Relaxed crystal structures

HfBH (Cmcm), relaxed in r2SCAN:
{"group": "Cmcm", "cell": {"a": 3.307, "b": 11.014, "c": 3.111}, "sites": [["Hf", "4c", 0, 0.1292, 0.25], ["B", "4c", 0, 0.465, 0.25], ["H", "4c", 0, 0.7476, 0.25]]}

Hf2PbB (P63/mmc), relaxed in r2SCAN:
{"group": "P6_3/mmc", "cell": {"a": 3.461, "c": 14.816}, "sites": [["Hf", "4f", "1/3", "2/3", 0.0833], ["B", "2a", 0, 0, 0], ["Pb", "2d", "1/3", "2/3", 0.75]]}

Hf2Pb2B (P-3m1), relaxed in r2SCAN:
{"group": "P-3m1", "cell": {"a": 3.504, "c": 10.273}, "sites": [["Hf", "2d", "1/3", "2/3", 0.1172], ["B", "1a", 0, 0, 0], ["Pb", "2d", "1/3", "2/3", 0.635]]}

Hf2BBi2 (P-3m1), relaxed in r2SCAN:
{"group": "P-3m1", "cell": {"a": 3.439, "c": 11.645}, "sites": [["Hf", "2d", "1/3", "2/3", 0.1078], ["B", "1a", 0, 0, 0], ["Bi", "2d", "1/3", "2/3", 0.6744]]}

HfCdB (P-3m1), relaxed in r2SCAN:
{"group": "P-3m1", "cell": {"a": 3.166, "c": 10.854}, "sites": [["Hf", "2c", 0, 0, 0.1541], ["B", "2d", "1/3", "2/3", -0.0009], ["Cd", "2d", "1/3", "2/3", 0.3858]]}

HfHgB (P-3m1), relaxed in r2SCAN:
{"group": "P-3m1", "cell": {"a": 3.2, "c": 10.582}, "sites": [["Hf", "2c", 0, 0, 0.1566], ["B", "2d", "1/3", "2/3", -0.0011], ["Hg", "2d", "1/3", "2/3", 0.3834]]}

HfHg2B (P-3m1), relaxed in r2SCAN:
{"group": "P-3m1", "cell": {"a": 3.227, "c": 15.519}, "sites": [["Hf", "2c", 0, 0, 0.1055], ["B", "2d", "1/3", "2/3", -0.0005], ["Hg", "2d", "1/3", "2/3", 0.2599], ["Hg", "2d", "1/3", "2/3", 0.5817]]}

HfCd2B (P-3m1), relaxed in r2SCAN:
{"group": "P-3m1", "cell": {"a": 3.173, "c": 15.652}, "sites": [["Hf", "2c", 0, 0, 0.1066], ["B", "2d", "1/3", "2/3", -0.0007], ["Cd", "2d", "1/3", "2/3", 0.2666], ["Cd", "2d", "1/3", "2/3", 0.5779]]}

Mg2HfB4 (R-3m), relaxed in r2SCAN:
{"group": "R-3m", "cell": {"a": 3.116, "c": 28.822}, "sites": [["Hf", "3a", 0, 0, 0], ["Mg", "6c", 0, 0, 0.1203], ["B", "6c", 0, 0, 0.3937], ["B", "6c", 0, 0, 0.2729]]}

MgBH (R-3m), relaxed in r2SCAN:
{"group": "R-3m", "cell": {"a": 3.033, "c": 22.522}, "sites": [["Mg", "6c", 0, 0, 0.0814], ["B", "6c", 0, 0, 0.3345], ["H", "6c", 0, 0, 0.2097]]}

TiBH (R-3m), relaxed in PBEsol:
{"group": "R-3m", "cell": {"a": 3.02, "c": 17.502}, "sites": [["Ti", "6c", 0, 0, 0.0897], ["B", "6c", 0, 0, 0.3355], ["H", "6c", 0, 0, 0.1976]]}

ZrBH (R-3m), relaxed in PBEsol:
{"group": "R-3m", "cell": {"a": 3.203, "c": 19.202}, "sites": [["Zr", "6c", 0, 0, 0.0887], ["B", "6c", 0, 0, 0.3348], ["H", "6c", 0, 0, 0.196]]}

Mg3HfB4 (P-6m2), relaxed in PBEsol:
{"group": "P-6m2", "cell": {"a": 3.113, "c": 12.135}, "sites": [["Hf", "1a", 0, 0, 0], ["B", "2h", "1/3", "2/3", 0.1423], ["B", "2i", "2/3", "1/3", 0.1418], ["Mg", "2g", 0, 0, 0.2834], ["Mg", "1d", "1/3", "2/3", 0.5]]}

Mg3HfB4 (P-6m2), relaxed in r2SCAN:
{"group": "P-6m2", "cell": {"a": 3.121, "c": 12.192}, "sites": [["Hf", "1a", 0, 0, 0], ["B", "2h", "1/3", "2/3", 0.1433], ["B", "2i", "2/3", "1/3", 0.1428], ["Mg", "2g", 0, 0, 0.2839], ["Mg", "1d", "1/3", "2/3", 0.5]]}

TiBH (Cmcm), relaxed in r2SCAN:
{"group": "Cmcm", "cell": {"a": 3.144, "b": 10.001, "c": 3.006}, "sites": [["Ti", "4c", 0, 0.1322, 0.25], ["B", "4c", 0, 0.4631, 0.25], ["H", "4c", 0, 0.7501, 0.25]]}

TiBH (R-3m), relaxed in r2SCAN:
{"group": "R-3m", "cell": {"a": 3.031, "c": 35.325}, "sites": [["Ti", "3a", 0, 0, 0], ["Ti", "6c", 0, 0, 0.0905], ["Ti", "3b", 0, 0, 0.5], ["B", "6c", 0, 0, 0.3784], ["B", "6c", 0, 0, 0.2869], ["H", "6c", 0, 0, 0.1464], ["H", "6c", 0, 0, 0.4468]]}
